Relaxed structures from a DFT study of a free-standing (100) film of 6 cation layers cut from monoclinic (P21/c) HfO2; with 1 H2O taken up on each face per 27 Å² cell

They can include metastable forms, forms that only their symmetry keeps from distorting, and reference structures, such as a clean host or a free molecule. Many lattices were held, and may come from another functional. Learned potentials proposed many of the starting structures, and made any amorphous part.

A film (4 H, 12 Hf and 26 O atoms), relaxed in r2SCAN+rVV10:
42
Lattice="5.1829 0 0 0 5.2489 0 0 0 31.3" pbc="T T F"
H 3.328 5.227 6.985
O 3.597 0.359 7.825
H 5.132 0.75 8.04
O 0.741 1.202 8.458
O 1.458 3.844 8.47
Hf 2.308 0.15 9.372
Hf 0.255 2.861 9.644
O 3.89 4.109 10.318
O 3.824 1.492 10.356
O 1.341 1.602 10.886
O 1.238 4.213 10.982
Hf 4.935 0.278 11.746
Hf 2.809 2.882 11.754
O 4.378 2.06 12.763
O 3.413 4.665 12.768
O 0.811 0.217 13.513
O 1.785 2.824 13.524
Hf 0.218 1.993 14.537
Hf 2.366 4.618 14.528
O 3.836 0.666 15.375
O 3.929 3.288 15.383
O 1.338 0.772 15.924
O 1.245 3.399 15.917
Hf 2.808 2.069 16.772
Hf 4.955 4.694 16.763
O 4.363 1.221 17.787
O 3.388 3.864 17.776
O 1.761 2.022 18.532
O 0.795 4.627 18.537
Hf 2.365 3.804 19.546
Hf 0.239 1.16 19.554
O 3.936 2.473 20.319
O 3.832 5.085 20.414
O 1.349 5.194 20.944
O 1.283 2.577 20.982
Hf 4.918 3.826 21.656
Hf 2.866 1.289 21.928
O 4.433 0.238 22.842
O 3.714 2.844 22.83
H 0.042 0.689 23.259
O 1.576 1.08 23.476
H 1.844 1.462 24.315

A film (4 H, 12 Hf and 26 O atoms), relaxed in r2SCAN+rVV10:
42
Lattice="5.1829 0 0 0 5.2489 0 0 0 31.4" pbc="T T F"
H 3.354 0.407 7.018
O 3.626 0.093 7.884
H 0 4.937 8.075
O 1.411 1.827 8.497
O 0.791 4.471 8.473
Hf 2.321 0.346 9.408
Hf 0.271 2.872 9.706
O 3.895 1.572 10.365
O 3.888 4.181 10.418
O 1.301 4.214 10.944
O 1.338 1.595 11.034
Hf 4.954 0.282 11.8
Hf 2.823 2.933 11.818
O 4.363 2.047 12.821
O 3.43 4.677 12.856
O 0.816 0.216 13.568
O 1.769 2.854 13.577
Hf 0.219 1.998 14.591
Hf 2.367 4.625 14.601
O 3.84 0.671 15.446
O 3.93 3.29 15.445
O 1.338 0.78 15.982
O 1.246 3.401 15.985
Hf 2.811 2.073 16.837
Hf 4.958 4.698 16.828
O 3.394 3.865 17.841
O 4.363 1.223 17.856
O 1.763 2.026 18.597
O 0.802 4.633 18.601
Hf 0.242 1.163 19.62
Hf 2.368 3.807 19.612
O 3.939 2.476 20.386
O 3.836 5.087 20.481
O 1.286 2.58 21.048
O 1.353 5.197 21.01
Hf 4.922 3.829 21.723
Hf 2.869 1.291 21.995
O 4.436 0.241 22.909
O 3.717 2.847 22.898
H 0.045 0.692 23.326
O 1.579 1.083 23.542
H 1.847 1.465 24.382

A film (4 H, 12 Hf and 26 O atoms), relaxed in r2SCAN+rVV10:
42
Lattice="5.1829 0 0 0 5.2489 0 0 0 30.8" pbc="T T F"
H 3.333 5.233 6.986
O 3.599 0.367 7.825
H 5.133 0.761 8.04
O 0.742 1.214 8.455
O 1.458 3.856 8.468
Hf 2.307 0.161 9.371
Hf 0.255 2.873 9.643
O 3.89 4.12 10.318
O 3.824 1.504 10.355
O 1.34 1.614 10.885
O 1.238 4.225 10.98
Hf 4.934 0.289 11.746
Hf 2.808 2.894 11.754
O 4.375 2.068 12.764
O 3.414 4.675 12.769
O 0.813 0.23 13.511
O 1.782 2.836 13.525
Hf 0.217 2.003 14.537
Hf 2.366 4.628 14.529
O 3.838 0.673 15.385
O 3.93 3.298 15.38
O 1.336 0.781 15.922
O 1.246 3.41 15.922
Hf 2.808 2.075 16.765
Hf 4.961 4.704 16.777
O 4.361 1.241 17.798
O 3.404 3.849 17.781
O 1.754 2.022 18.523
O 0.805 4.653 18.545
Hf 2.356 3.78 19.54
Hf 0.216 1.2 19.569
O 3.836 5.078 20.324
O 3.896 2.47 20.454
O 1.341 5.189 20.95
O 1.25 2.596 20.958
Hf 4.917 3.935 21.635
Hf 2.805 1.182 21.983
O 4.303 0.166 22.805
O 3.706 2.857 22.938
H 0.632 0.92 23.475
O 1.577 1.16 23.488
H 3.45 3.156 23.814
